Monoclinic RbCuSeTe2 from first principles

RbCuSeTe2 was built from RbAuSeS2 (C2/c; itself a constructed crystal) by replacing S by Te, then replacing Au by Cu.

Our DFT code relaxed the cell in r2SCAN, with our DFT code's soft PAW datasets, plane waves to 500 eV, Gaussian smearing of 0.1 eV. A copy was also relaxed with PBEsol (our DFT code) and the machine-learned potential MACE-MPA-0.

Computing times, on virtual CPUs of a shared AMD EPYC server
Method | k-points | One run
r2SCAN (our DFT code) | 6×6×4 | 2.7 min on 1 CPU
PBEsol (our DFT code) | 6×6×4 | 2.4 min on 1 CPU
r2SCAN+D4+SOC (our DFT code) | 6×6×4 | 90 s on 6 CPUs
SCAN+rVV10 (VASP) | 6×6×4 | not given
HSE06 (VASP) | 6×6×4 | not given
MACE-MPA-0 | n/a | under 1 s on 1 CPU
One run is the wall time to compute the 10-atom cell from scratch, at fixed geometry with those k-points, plus any analysis of its bands, orbitals and charges, which differs between methods. HSE06 (VASP) takes its exact exchange from every second k-point along each axis.

An atom moved by 1.3 Å as the cell relaxed, so its bonds may not be those that it was built with. The cell's proportions changed by 28% as it relaxed. A machine-learned potential finds that this structure, once disturbed, distorts and gains at least 16 meV per atom.

{"space_group": "C2/c (No. 15)", "abc_angstrom": [7.345, 10.774, 7.858], "angles": [90, 102.85, 90], "sites": [["Te", "8f", 0.2893, 0.0421, 0.4398], ["Se", "4e", 0, 0.1883, 0.25], ["Rb", "4e", 0, 0.2115, 0.75], ["Cu", "4e", 0, 0.4218, 0.25]]}

Property | r2SCAN | PBEsol | MACE-MPA-0
Formation energy (eV/atom) | −0.448 | −0.360 | −0.403
Volume per atom (Å³) | 30.31 | 29.09 | 31.26
Highest TO phonon at Γ (cm⁻¹) | 183 | 191 | 160

It has no band gap in r2SCAN. It has none in HSE06 either. The hybrid r2SCANh in our DFT code has no result, as it ends with partly filled bands, in which exact exchange at long range can trap a run. The hybrid HSE06 in our DFT code has no result, as its relaxation didn't settle in 14 steps.

At 0 K, r2SCAN finds it unstable, with imaginary vibration at the zone centre (down to 28i cm⁻¹).